Relaxed surfaces of Hf4BC3 (Pm-3m)

Miller indices refer to the conventional cell with roughly a = 4.7 Å. A slab's termination, or an adsorbate's site, needn't be the most stable one. Unless it was free, the lattice is the bulk crystal's, which may come from another functional.

A (100) slab (2 B, 6 C and 8 Hf atoms), relaxed in r2SCAN with the first 8 atoms held:
16
Lattice="4.6801 0 0 0 4.6801 0 0 0 22.0201" pbc="T T F"
B 2.34 2.34 6.188
C 0 0 6.287
Hf 2.34 0 6.327
Hf 0 2.34 6.327
Hf 0 0 8.59
C 2.34 0 8.59
C 0 2.34 8.59
Hf 2.34 2.34 8.59
C 0 0 10.948
Hf 2.34 0 10.904
Hf 0 2.34 10.904
B 2.34 2.34 10.932
Hf 0 0 13.145
C 2.34 0 13.272
C 0 2.34 13.272
Hf 2.34 2.34 13.275

A (100) slab (2 B, 6 C and 8 Hf atoms), relaxed in r2SCAN with the first 8 atoms held:
16
Lattice="4.6801 0 0 0 4.6801 0 0 0 22.0201" pbc="T T F"
C 2.34 0 6.242
C 0 2.34 6.242
Hf 2.34 2.34 6.24
Hf 0 0 6.371
C 0 0 8.59
Hf 2.34 0 8.59
Hf 0 2.34 8.59
B 2.34 2.34 8.59
Hf 0 0 10.922
C 2.34 0 10.929
C 0 2.34 10.929
Hf 2.34 2.34 10.912
C 0 0 13.227
Hf 2.34 0 13.184
Hf 0 2.34 13.184
B 2.34 2.34 13.319

A (100) slab with CO added as an adsorbate (4 B, 13 C, 16 Hf and 1 O atoms), relaxed in r2SCAN with the first 16 atoms held:
34
Lattice="4.6801 4.6801 0 -4.6801 4.6801 0 0 0 22.0201" pbc="T T F"
Hf -2.34 2.34 6.24
C 0 2.34 6.242
Hf 2.34 2.34 6.24
C -2.34 4.68 6.242
C 2.34 4.68 6.242
C 0 7.02 6.242
Hf 0 0 6.371
Hf 0 4.68 6.371
C 0 0 8.59
B -2.34 2.34 8.59
Hf 0 2.34 8.59
B 2.34 2.34 8.59
Hf -2.34 4.68 8.59
C 0 4.68 8.59
Hf 2.34 4.68 8.59
Hf 0 7.02 8.59
Hf 0 0 10.915
Hf -2.34 2.34 10.897
C -0.006 2.34 10.948
Hf 2.34 2.34 10.905
C -2.34 4.674 10.948
Hf 0 4.68 10.915
C 2.34 4.686 10.948
C 0.006 7.02 10.948
C 0 0 13.219
Hf 0.031 2.34 13.171
Hf 2.34 4.648 13.171
Hf -2.34 4.712 13.171
C 0 4.68 13.219
Hf -0.032 7.02 13.171
B 2.34 2.34 13.364
B 2.339 7.02 13.353
C -2.325 2.341 14.776
O -2.312 2.342 15.959
